Relaxed structures: I41md NbP(101) on I-4 ZnIn2Se4(100)

7 cells of NbP(101) on 2 of ZnIn2Se4(100), with [10-1] along [010]; the film is strained by −1.1% and −3.9% in the plane and +2.0% along its normal. The learned potential PET-MAD placed the film on the substrate, for up to three pairs of terminations. DFT then relaxed up to 6 Å on each side of the interface, with the rest of the substrate held and the rest of the film rigid, and the same atoms of each slab alone.

The interface (32 In, 56 Nb, 56 P, 64 Se and 16 Zn atoms), relaxed in r2SCAN+rVV10:
224
Lattice="-11.4088 0 0 -5.7044 -11.5475 0 0 0 50.4" pbc="T T F"
Se -7.083 -1.346 7.129
Se -1.379 -1.346 7.129
Se -9.873 -4.512 7.177
Se -4.168 -4.512 7.177
In -11.387 -3.014 8.493
In -5.683 -3.014 8.493
Zn -8.895 -5.372 9.087
Zn -3.19 -5.372 9.087
In -8.189 -0.49 9.177
In -2.485 -0.49 9.177
Se -10.055 -7.283 10.052
Se -4.35 -7.283 10.052
Se -12.646 -10.017 10.174
Se -6.941 -10.017 10.174
Se -12.937 -4.19 10.325
Se -7.232 -4.19 10.325
Se -10.083 -1.595 10.423
Se -4.379 -1.595 10.423
Zn -11.398 -11.523 11.71
Zn -5.694 -11.523 11.71
In -14.277 -8.648 11.693
In -8.572 -8.648 11.693
In -11.424 -5.774 11.697
In -5.719 -5.774 11.697
Se -7.207 -1.518 12.924
Se -1.502 -1.518 12.924
Se -9.785 -4.256 13.045
Se -4.081 -4.256 13.045
Se -15.885 -10.03 13.197
Se -10.18 -10.03 13.197
Se -12.759 -7.292 13.319
Se -7.054 -7.292 13.319
Zn -8.557 -5.774 14.547
Zn -2.852 -5.774 14.547
In -11.409 -2.887 14.547
In -5.704 -2.887 14.547
In -8.557 0 14.547
In -2.852 0 14.547
Se -10.059 -7.292 15.776
Se -4.354 -7.292 15.776
Se -12.637 -10.03 15.897
Se -6.933 -10.03 15.897
Se -13.032 -4.256 16.049
Se -7.328 -4.256 16.049
Se -9.907 -1.518 16.171
Se -4.202 -1.518 16.171
In -14.261 -8.661 17.4
In -8.557 -8.661 17.4
In -11.409 -5.774 17.4
In -5.704 -5.774 17.4
Zn -5.704 0 17.4
Zn 0 0 17.4
Se -7.207 -1.518 18.628
Se -1.502 -1.518 18.628
Se -9.785 -4.256 18.75
Se -4.081 -4.256 18.75
Se -15.885 -10.03 18.902
Se -10.18 -10.03 18.902
Se -12.759 -7.292 19.023
Se -7.054 -7.292 19.023
Zn -8.557 -5.774 20.252
Zn -2.852 -5.774 20.252
In -11.409 -2.887 20.252
In -5.704 -2.887 20.252
In -8.557 0 20.252
In -2.852 0 20.252
Se -10.059 -7.292 21.48
Se -4.354 -7.292 21.48
Se -12.637 -10.03 21.602
Se -6.933 -10.03 21.602
Se -13.032 -4.256 21.754
Se -7.328 -4.256 21.754
Se -9.907 -1.518 21.875
Se -4.202 -1.518 21.875
In -14.261 -8.661 23.104
In -8.557 -8.661 23.104
In -11.409 -5.774 23.104
In -5.704 -5.774 23.104
Zn -5.704 0 23.104
Zn 0 0 23.104
Se -7.207 -1.518 24.333
Se -1.502 -1.518 24.333
Se -9.785 -4.256 24.454
Se -4.081 -4.256 24.454
Se -15.964 -9.966 24.58
Se -10.258 -9.98 24.564
Se -12.831 -7.207 24.736
Se -7.124 -7.205 24.741
In -14.288 -11.507 25.799
In -2.955 -0.034 25.814
In -5.773 -3.012 25.981
In -11.417 -2.909 25.969
Zn -8.57 -5.681 26.103
Zn -2.886 -5.71 26.088
Se -7.273 -9.792 27.004
Se -12.772 -9.744 26.952
Se -4.481 -7.01 27.425
Se -10.239 -6.865 27.47
Se -13.03 -4.172 27.547
Se -4.196 -1.537 27.542
Se -9.905 -1.403 27.512
Se -7.295 -4.237 27.683
Zn -11.507 -11.426 27.911
Zn -5.452 -10.96 28.071
In -14.908 -9.186 28.616
In -8.794 -8.544 28.825
In -5.762 -5.845 29.407
In -11.444 -5.316 29.44
Se -12.057 -8.182 30.141
Se -12.055 -1.716 30.147
Se -6.391 -0.083 30.226
Se -6.277 -9.886 30.257
P -9.448 -9.895 31.005
P -3.738 -4.922 30.996
P -9.395 -3.332 31.022
P -15.149 -11.516 31.116
P -15.192 -8.211 31.113
P -9.363 -6.557 31.115
P -3.792 -1.678 31.102
Nb -13.415 -9.867 31.641
Nb -2.019 -0.022 31.633
Nb -7.667 -8.226 31.663
Nb -13.398 -6.553 31.695
Nb -7.63 -4.902 31.694
Nb -1.995 -3.277 31.667
Nb -7.733 -1.666 31.736
Nb -10.758 -11.54 32.438
Nb -10.738 -8.218 32.425
Nb -10.727 -4.944 32.406
Nb -10.74 -1.658 32.414
Nb -5.044 -9.89 32.488
Nb -5.026 -6.556 32.458
Nb -5.028 -3.299 32.46
P -12.984 -11.524 33.524
P -7.296 -9.892 33.509
P -12.973 -8.226 33.515
P -7.261 -6.586 33.499
P -12.956 -4.923 33.502
P -7.247 -3.288 33.523
P -1.568 -1.635 33.505
P -10.346 -9.878 34.289
P -4.642 -8.218 34.315
P -10.341 -6.579 34.289
P -4.632 -4.935 34.318
P -10.339 -3.293 34.288
P -4.648 -1.636 34.307
P -10.346 -0.002 34.313
Nb -8.58 -11.533 34.888
Nb -14.276 -9.879 34.892
Nb -8.575 -8.23 34.89
Nb -14.269 -6.575 34.891
Nb -8.568 -4.94 34.884
Nb -2.869 -3.286 34.885
Nb -8.569 -1.641 34.889
Nb -11.656 -11.529 35.672
Nb -5.953 -9.886 35.667
Nb -11.653 -8.232 35.667
Nb -5.95 -6.582 35.674
Nb -11.651 -4.936 35.67
Nb -5.947 -3.287 35.681
Nb -11.656 -1.645 35.667
P -13.892 -11.532 36.781
P -8.187 -9.883 36.781
P -13.892 -8.233 36.781
P -8.187 -6.583 36.781
P -2.483 -4.934 36.781
P -8.187 -3.284 36.781
P -2.483 -1.634 36.781
P -16.962 -11.534 37.554
P -11.257 -9.885 37.554
P -5.553 -8.235 37.554
P -11.257 -6.585 37.554
P -5.553 -4.936 37.554
P -11.257 -3.286 37.554
P -5.553 -1.637 37.554
Nb -9.494 -11.532 38.145
Nb -15.198 -9.882 38.145
Nb -9.494 -8.233 38.145
Nb -3.789 -6.583 38.145
Nb -9.494 -4.934 38.145
Nb -3.789 -3.284 38.145
Nb -9.494 -1.634 38.145
Nb -12.572 -11.534 38.928
Nb -6.867 -9.885 38.928
Nb -12.572 -8.235 38.928
Nb -6.867 -6.585 38.928
Nb -12.572 -4.936 38.928
Nb -6.867 -3.286 38.928
Nb -1.163 -1.637 38.928
P -14.822 -11.532 40.021
P -9.117 -9.882 40.021
P -14.822 -8.233 40.021
P -9.117 -6.583 40.021
P -3.413 -4.933 40.021
P -9.117 -3.284 40.021
P -3.413 -1.634 40.021
P -6.494 -11.535 40.843
P -12.198 -9.886 40.843
P -6.494 -8.236 40.843
P -12.198 -6.586 40.843
P -6.494 -4.937 40.843
P -12.198 -3.287 40.843
P -6.494 -1.637 40.843
Nb -10.391 -11.532 41.416
Nb -16.095 -9.882 41.416
Nb -10.391 -8.232 41.416
Nb -4.686 -6.583 41.416
Nb -10.391 -4.933 41.416
Nb -4.686 -3.283 41.416
Nb -10.391 -1.634 41.416
Nb -13.565 -11.536 42.08
Nb -7.861 -9.886 42.08
Nb -13.565 -8.237 42.08
Nb -7.861 -6.587 42.08
Nb -13.565 -4.937 42.08
Nb -7.861 -3.288 42.08
Nb -2.156 -1.638 42.08
P -15.63 -11.531 43.311
P -9.926 -9.881 43.311
P -4.222 -8.232 43.311
P -9.926 -6.582 43.311
P -4.222 -4.932 43.311
P -9.926 -3.283 43.311
P -4.222 -1.633 43.311

The strained slab of I41md NbP(101) alone (56 Nb and 56 P atoms), relaxed in r2SCAN+rVV10:
112
Lattice="-11.4088 0 0 -5.7044 -11.5475 0 0 0 25.6" pbc="T T F"
P -15.115 -11.51 6.725
P -9.411 -9.861 6.725
P -15.115 -8.211 6.725
P -9.411 -6.561 6.725
P -3.706 -4.912 6.725
P -9.411 -3.262 6.725
P -3.706 -1.612 6.725
Nb -7.658 -11.512 7.276
Nb -13.363 -9.862 7.276
Nb -7.658 -8.213 7.276
Nb -13.362 -6.563 7.276
Nb -7.658 -4.913 7.276
Nb -1.954 -3.264 7.276
Nb -7.658 -1.614 7.276
Nb -10.718 -11.512 8.043
Nb -5.014 -9.863 8.043
Nb -10.718 -8.213 8.043
Nb -5.014 -6.564 8.043
Nb -10.718 -4.914 8.043
Nb -5.013 -3.264 8.043
Nb -10.718 -1.615 8.043
P -12.97 -11.511 9.079
P -7.266 -9.861 9.079
P -12.97 -8.211 9.079
P -7.266 -6.562 9.079
P -12.97 -4.912 9.079
P -7.266 -3.263 9.079
P -1.562 -1.613 9.079
P -16.061 -11.512 9.907
P -10.356 -9.863 9.907
P -4.652 -8.213 9.907
P -10.356 -6.563 9.908
P -4.652 -4.913 9.907
P -10.356 -3.264 9.907
P -4.652 -1.614 9.907
Nb -8.577 -11.511 10.467
Nb -14.281 -9.862 10.467
Nb -8.577 -8.212 10.467
Nb -14.281 -6.562 10.467
Nb -8.577 -4.913 10.467
Nb -2.873 -3.263 10.467
Nb -8.577 -1.614 10.467
Nb -11.671 -11.513 11.257
Nb -5.967 -9.863 11.257
Nb -11.671 -8.213 11.257
Nb -5.967 -6.564 11.257
Nb -11.671 -4.914 11.257
Nb -5.967 -3.265 11.257
Nb -11.671 -1.615 11.257
P -13.906 -11.511 12.367
P -8.202 -9.862 12.367
P -13.906 -8.212 12.367
P -8.202 -6.562 12.367
P -2.498 -4.913 12.367
P -8.202 -3.263 12.367
P -2.498 -1.613 12.367
P -16.976 -11.514 13.14
P -11.272 -9.864 13.14
P -5.567 -8.214 13.14
P -11.272 -6.565 13.14
P -5.567 -4.915 13.14
P -11.272 -3.265 13.14
P -5.567 -1.616 13.14
Nb -9.508 -11.511 13.731
Nb -15.213 -9.861 13.731
Nb -9.508 -8.212 13.731
Nb -3.804 -6.562 13.731
Nb -9.508 -4.913 13.731
Nb -3.804 -3.263 13.731
Nb -9.508 -1.613 13.731
Nb -12.587 -11.514 14.514
Nb -6.882 -9.864 14.514
Nb -12.587 -8.214 14.514
Nb -6.882 -6.565 14.514
Nb -12.587 -4.915 14.514
Nb -6.882 -3.265 14.514
Nb -1.178 -1.616 14.514
P -14.837 -11.511 15.607
P -9.132 -9.861 15.607
P -14.837 -8.212 15.607
P -9.132 -6.562 15.607
P -3.428 -4.912 15.607
P -9.132 -3.263 15.607
P -3.428 -1.613 15.607
P -6.509 -11.514 16.429
P -12.213 -9.865 16.429
P -6.509 -8.215 16.429
P -12.213 -6.565 16.429
P -6.509 -4.916 16.429
P -12.213 -3.266 16.429
P -6.509 -1.616 16.429
Nb -10.406 -11.511 17.002
Nb -16.11 -9.861 17.002
Nb -10.406 -8.211 17.002
Nb -4.701 -6.562 17.002
Nb -10.406 -4.912 17.002
Nb -4.701 -3.262 17.002
Nb -10.406 -1.613 17.002
Nb -13.58 -11.515 17.666
Nb -7.875 -9.865 17.666
Nb -13.58 -8.216 17.666
Nb -7.875 -6.566 17.666
Nb -13.58 -4.916 17.666
Nb -7.875 -3.267 17.666
Nb -2.171 -1.617 17.666
P -15.645 -11.51 18.896
P -9.941 -9.86 18.896
P -4.236 -8.211 18.896
P -9.941 -6.561 18.896
P -4.236 -4.912 18.896
P -9.941 -3.262 18.896
P -4.236 -1.612 18.896

The interface (32 In, 56 Nb, 56 P, 64 Se and 16 Zn atoms), relaxed in r2SCAN+rVV10:
224
Lattice="-11.4088 0 0 -5.7044 -11.5475 0 0 0 50.4" pbc="T T F"
Se -7.083 -1.346 7.248
Se -1.379 -1.346 7.248
Se -9.873 -4.512 7.297
Se -4.168 -4.512 7.297
In -11.387 -3.014 8.613
In -5.683 -3.014 8.613
Zn -8.895 -5.372 9.206
Zn -3.19 -5.372 9.206
In -8.189 -0.49 9.296
In -2.485 -0.49 9.296
Se -10.055 -7.283 10.172
Se -4.35 -7.283 10.172
Se -12.646 -10.017 10.294
Se -6.941 -10.017 10.294
Se -12.937 -4.19 10.445
Se -7.232 -4.19 10.445
Se -10.083 -1.595 10.543
Se -4.379 -1.595 10.543
Zn -11.398 -11.523 11.829
Zn -5.694 -11.523 11.829
In -14.277 -8.648 11.813
In -8.572 -8.648 11.813
In -11.424 -5.774 11.816
In -5.719 -5.774 11.816
Se -7.207 -1.518 13.043
Se -1.502 -1.518 13.043
Se -9.785 -4.256 13.165
Se -4.081 -4.256 13.165
Se -15.885 -10.03 13.317
Se -10.18 -10.03 13.317
Se -12.759 -7.292 13.438
Se -7.054 -7.292 13.438
Zn -8.557 -5.774 14.667
Zn -2.852 -5.774 14.667
In -11.409 -2.887 14.667
In -5.704 -2.887 14.667
In -8.557 0 14.667
In -2.852 0 14.667
Se -10.059 -7.292 15.895
Se -4.354 -7.292 15.895
Se -12.637 -10.03 16.017
Se -6.933 -10.03 16.017
Se -13.032 -4.256 16.169
Se -7.328 -4.256 16.169
Se -9.907 -1.518 16.29
Se -4.202 -1.518 16.29
In -14.261 -8.661 17.519
In -8.557 -8.661 17.519
In -11.409 -5.774 17.519
In -5.704 -5.774 17.519
Zn -5.704 0 17.519
Zn 0 0 17.519
Se -7.207 -1.518 18.748
Se -1.502 -1.518 18.748
Se -9.785 -4.256 18.869
Se -4.081 -4.256 18.869
Se -15.885 -10.03 19.021
Se -10.18 -10.03 19.021
Se -12.759 -7.292 19.142
Se -7.054 -7.292 19.142
Zn -8.557 -5.774 20.371
Zn -2.852 -5.774 20.371
In -11.409 -2.887 20.371
In -5.704 -2.887 20.371
In -8.557 0 20.371
In -2.852 0 20.371
Se -10.059 -7.292 21.6
Se -4.354 -7.292 21.6
Se -12.637 -10.03 21.721
Se -6.933 -10.03 21.721
Se -13.032 -4.256 21.873
Se -7.328 -4.256 21.873
Se -9.907 -1.518 21.995
Se -4.202 -1.518 21.995
In -14.261 -8.661 23.223
In -8.557 -8.661 23.223
In -11.409 -5.774 23.223
In -5.704 -5.774 23.223
Zn -5.704 0 23.223
Zn 0 0 23.223
Se -7.207 -1.518 24.452
Se -1.502 -1.518 24.452
Se -9.785 -4.256 24.573
Se -4.081 -4.256 24.573
Se -16.017 -9.971 24.692
Se -10.107 -10.079 24.754
Se -12.789 -7.239 24.837
Se -7.133 -7.244 24.862
In -8.868 -0.179 25.913
In -5.784 -2.99 26.043
In -11.491 -2.997 26.097
In -2.789 -0.061 26.138
Zn -8.572 -5.717 26.194
Zn -2.859 -5.73 26.151
Se -12.821 -10.038 26.775
Se -4.593 -7.181 27.11
Se -10.232 -6.989 27.463
Se -13.045 -4.25 27.715
Se -7.292 -4.226 27.737
Se -4.221 -1.692 27.681
Se -10.04 -1.558 27.734
Zn -11.456 -11.542 28.039
Se -7.323 -10.294 28.029
In -14.327 -8.704 28.396
In -5.429 -5.585 29.072
In -9.176 -8.587 29.218
Zn -0.189 -0.271 29.351
In -11.396 -5.636 29.474
Se -11.397 -9.984 29.784
Se -13.679 -6.88 30.014
Se -6.869 -7.593 30.079
Se -15.329 -10.448 30.155
P -11.038 -1.788 31.244
P -10.402 -3.947 31.357
P -10.162 -7.173 31.459
P -4.601 -5.409 31.501
P -4.578 -2.272 31.462
P -10.267 -10.558 31.631
P -4.596 -8.828 31.58
P -7.017 -10.627 32.242
P -7.071 -3.919 32.244
P -7.064 -7.237 32.332
P -7.13 -0.678 32.27
P -12.757 -8.897 32.438
P -12.738 -5.489 32.375
P -1.38 -2.272 32.423
Nb -14.554 -7.182 32.679
Nb -14.527 -10.455 32.848
Nb -8.842 -8.938 32.829
Nb -8.856 -5.502 32.822
Nb -3.178 -3.911 32.821
Nb -8.885 -2.274 32.833
Nb -3.19 -0.669 32.824
Nb -11.45 -7.214 33.633
Nb -5.771 -5.56 33.639
Nb -5.773 -2.291 33.642
Nb -11.493 -10.574 33.721
Nb -5.77 -8.936 33.669
Nb -11.438 -3.928 33.727
Nb -11.444 -0.65 33.691
P -9.228 -10.551 34.732
P -14.913 -8.856 34.712
P -9.215 -7.242 34.717
P -3.52 -5.595 34.702
P -9.2 -3.924 34.737
P -3.536 -2.291 34.737
P -9.2 -0.617 34.708
P -6.134 -7.245 35.532
P -6.141 -3.935 35.55
P -6.14 -10.547 35.562
P -11.846 -8.875 35.552
P -11.842 -5.588 35.554
P -11.846 -2.285 35.568
P -6.147 -0.655 35.571
Nb -13.622 -10.525 36.109
Nb -7.918 -8.891 36.093
Nb -13.62 -7.224 36.099
Nb -7.912 -5.585 36.092
Nb -2.214 -3.94 36.102
Nb -7.921 -2.282 36.114
Nb -2.211 -0.642 36.102
Nb -10.521 -10.537 36.897
Nb -4.816 -8.887 36.897
Nb -10.521 -7.237 36.897
Nb -4.816 -5.588 36.897
Nb -10.521 -3.938 36.897
Nb -4.816 -2.288 36.897
Nb -10.521 -0.639 36.897
P -8.289 -10.536 38.005
P -13.993 -8.886 38.005
P -8.289 -7.236 38.005
P -13.993 -5.587 38.005
P -8.289 -3.937 38.005
P -2.584 -2.288 38.005
P -8.289 -0.638 38.005
P -16.548 -10.535 38.793
P -10.844 -8.885 38.793
P -5.139 -7.236 38.793
P -10.844 -5.586 38.793
P -5.139 -3.936 38.793
P -10.844 -2.287 38.793
P -5.139 -0.637 38.793
Nb -12.64 -10.536 39.323
Nb -6.936 -8.887 39.323
Nb -12.64 -7.237 39.323
Nb -6.936 -5.587 39.323
Nb -12.64 -3.938 39.323
Nb -6.936 -2.288 39.323
Nb -1.231 -0.638 39.323
Nb -9.568 -10.535 40.209
Nb -15.272 -8.886 40.209
Nb -9.568 -7.236 40.209
Nb -3.864 -5.586 40.209
Nb -9.568 -3.937 40.209
Nb -3.863 -2.287 40.209
Nb -9.568 -0.637 40.209
P -7.274 -10.536 41.164
P -12.978 -8.887 41.164
P -7.274 -7.237 41.164
P -12.978 -5.587 41.164
P -7.274 -3.938 41.164
P -1.569 -2.288 41.164
P -7.274 -0.638 41.164
P -15.666 -10.534 42.194
P -9.961 -8.885 42.194
P -4.257 -7.235 42.194
P -9.961 -5.585 42.194
P -4.257 -3.936 42.194
P -9.961 -2.286 42.194
P -4.257 -0.636 42.194
Nb -11.813 -10.537 42.568
Nb -6.109 -8.887 42.568
Nb -11.813 -7.237 42.568
Nb -6.109 -5.588 42.568
Nb -11.813 -3.938 42.568
Nb -6.109 -2.289 42.568
Nb -0.404 -0.639 42.568
Nb -8.455 -10.536 43.231
Nb -14.159 -8.887 43.231
Nb -8.455 -7.237 43.231
Nb -14.159 -5.587 43.231
Nb -8.455 -3.938 43.231
Nb -2.75 -2.288 43.231
Nb -8.455 -0.638 43.231

The strained slab of I41md NbP(101) alone (56 Nb and 56 P atoms), relaxed in r2SCAN+rVV10:
112
Lattice="-11.4088 0 0 -5.7044 -11.5475 0 0 0 25.6" pbc="T T F"
P -10.48 -10.64 6.947
P -4.775 -8.991 6.947
P -10.48 -7.341 6.947
P -4.775 -5.691 6.947
P -10.48 -4.042 6.947
P -4.775 -2.392 6.947
P -10.48 -0.742 6.947
P -7.218 -10.627 7.692
P -12.922 -8.977 7.692
P -7.218 -7.328 7.692
P -12.922 -5.678 7.692
P -7.218 -4.028 7.692
P -1.513 -2.379 7.692
P -7.218 -0.729 7.692
Nb -14.758 -10.627 8.216
Nb -9.054 -8.977 8.216
Nb -14.758 -7.327 8.216
Nb -9.054 -5.678 8.216
Nb -3.349 -4.028 8.216
Nb -9.054 -2.378 8.216
Nb -3.349 -0.729 8.216
Nb -11.65 -10.623 9.065
Nb -5.946 -8.973 9.065
Nb -11.65 -7.324 9.065
Nb -5.946 -5.674 9.065
Nb -11.65 -4.025 9.065
Nb -5.946 -2.375 9.065
Nb -11.65 -0.725 9.065
P -9.393 -10.625 10.14
P -15.097 -8.975 10.14
P -9.393 -7.325 10.14
P -3.689 -5.676 10.14
P -9.393 -4.026 10.14
P -3.689 -2.377 10.14
P -9.393 -0.727 10.14
P -6.312 -10.623 10.981
P -12.016 -8.973 10.981
P -6.312 -7.324 10.981
P -12.016 -5.674 10.981
P -6.311 -4.025 10.981
P -12.016 -2.375 10.981
P -6.311 -0.725 10.981
Nb -13.793 -10.624 11.543
Nb -8.088 -8.974 11.543
Nb -13.793 -7.325 11.543
Nb -8.088 -5.675 11.543
Nb -2.384 -4.025 11.543
Nb -8.088 -2.376 11.543
Nb -2.384 -0.726 11.543
Nb -10.701 -10.624 12.329
Nb -4.997 -8.974 12.329
Nb -10.701 -7.324 12.329
Nb -4.997 -5.675 12.329
Nb -10.701 -4.025 12.329
Nb -4.997 -2.375 12.329
Nb -10.701 -0.726 12.329
P -8.469 -10.623 13.438
P -14.174 -8.973 13.438
P -8.469 -7.323 13.438
P -14.174 -5.674 13.438
P -8.469 -4.024 13.438
P -2.765 -2.374 13.438
P -8.469 -0.725 13.438
P -5.32 -10.622 14.226
P -11.024 -8.972 14.226
P -5.32 -7.322 14.226
P -11.024 -5.673 14.226
P -5.32 -4.023 14.226
P -11.024 -2.373 14.226
P -5.319 -0.724 14.226
Nb -12.821 -10.623 14.756
Nb -7.116 -8.973 14.756
Nb -12.821 -7.324 14.756
Nb -7.116 -5.674 14.756
Nb -12.821 -4.024 14.756
Nb -7.116 -2.375 14.756
Nb -1.412 -0.725 14.756
Nb -9.748 -10.622 15.642
Nb -15.453 -8.972 15.642
Nb -9.748 -7.323 15.642
Nb -4.044 -5.673 15.642
Nb -9.748 -4.023 15.642
Nb -4.044 -2.374 15.642
Nb -9.748 -0.724 15.642
P -7.454 -10.623 16.596
P -13.159 -8.973 16.596
P -7.454 -7.324 16.596
P -13.159 -5.674 16.596
P -7.454 -4.025 16.596
P -1.75 -2.375 16.596
P -7.454 -0.725 16.596
P -15.846 -10.621 17.626
P -10.142 -8.972 17.626
P -4.437 -7.322 17.626
P -10.142 -5.672 17.626
P -4.437 -4.023 17.626
P -10.142 -2.373 17.626
P -4.437 -0.723 17.626
Nb -11.993 -10.624 18
Nb -6.289 -8.974 18
Nb -11.993 -7.324 18
Nb -6.289 -5.675 18
Nb -11.993 -4.025 18
Nb -6.289 -2.375 18
Nb -0.585 -0.726 18
Nb -8.635 -10.623 18.663
Nb -14.339 -8.973 18.663
Nb -8.635 -7.324 18.663
Nb -2.931 -5.674 18.663
Nb -8.635 -4.024 18.663
Nb -2.931 -2.375 18.663
Nb -8.635 -0.725 18.663
